Relaxed point defects in PdBe (Pm-3m)

Each is one defect in a periodic cell, named by the atoms that it adds and removes. Nearby atoms may have rearranged, and its site needn't be the most stable one. Unless it was free, the lattice is the bulk crystal's, which may come from another functional.

One Pd vacancy (Be32Pd31), relaxed in r2SCAN:
63
Lattice="5.6247 -5.6247 -5.6247 5.6247 5.6247 -5.6247 5.6247 5.6247 5.6247" pbc="T T T"
Pd 8.453 0 -8.453
Be 7.035 -1.402 -7.035
Be 7.035 1.402 -7.035
Be 9.839 1.411 -7.027
Pd 5.625 -2.803 -5.625
Pd 5.625 0 -5.625
Pd 8.437 0 -5.625
Pd 5.625 2.803 -5.625
Pd 8.421 2.828 -5.625
Pd 11.249 2.812 -5.625
Be 4.304 -4.304 -4.304
Be 4.304 4.304 -4.304
Be 6.946 4.304 -4.304
Be 4.214 -1.402 -4.214
Be 7.035 -1.402 -4.214
Be 4.214 1.402 -4.214
Be 7.035 1.402 -4.214
Be 9.839 1.411 -4.222
Be 9.847 4.214 -4.214
Be 12.652 4.214 -4.214
Pd 2.812 -2.812 -2.812
Pd 5.625 -2.828 -2.828
Pd 2.797 0 -2.797
Pd 5.625 0 -2.812
Pd 8.453 0 -2.797
Pd 2.812 2.812 -2.812
Pd 5.625 2.828 -2.828
Pd 8.437 2.812 -2.812
Pd 11.249 2.797 -2.797
Pd 5.625 5.625 -2.803
Pd 8.421 5.625 -2.828
Pd 11.249 5.625 -2.812
Be 4.222 -1.411 -1.411
Be 7.027 -1.411 -1.411
Be 4.222 1.411 -1.411
Be 7.027 1.411 -1.411
Be 4.214 4.214 -1.402
Be 7.035 4.214 -1.402
Be 9.839 4.222 -1.411
Be 7.035 7.035 -1.402
Be 9.839 7.027 -1.411
Be 1.321 -1.321 -1.321
Be 1.321 1.321 -1.321
Be 9.928 1.321 -1.321
Pd 2.822 0 0
Pd 5.625 0 0
Pd 8.427 0 0
Pd 2.797 2.797 0
Pd 5.625 2.812 0
Pd 8.453 2.797 0
Pd 5.625 5.625 0
Pd 8.437 5.625 0
Pd 8.453 8.453 0
Be 1.321 1.321 1.321
Be 4.222 1.411 1.411
Be 7.027 1.411 1.411
Be 4.214 4.214 1.402
Be 7.035 4.214 1.402
Be 7.035 7.035 1.402
Pd 2.812 2.812 2.812
Pd 5.625 2.828 2.828
Pd 5.625 5.625 2.803
Be 4.304 4.304 4.304
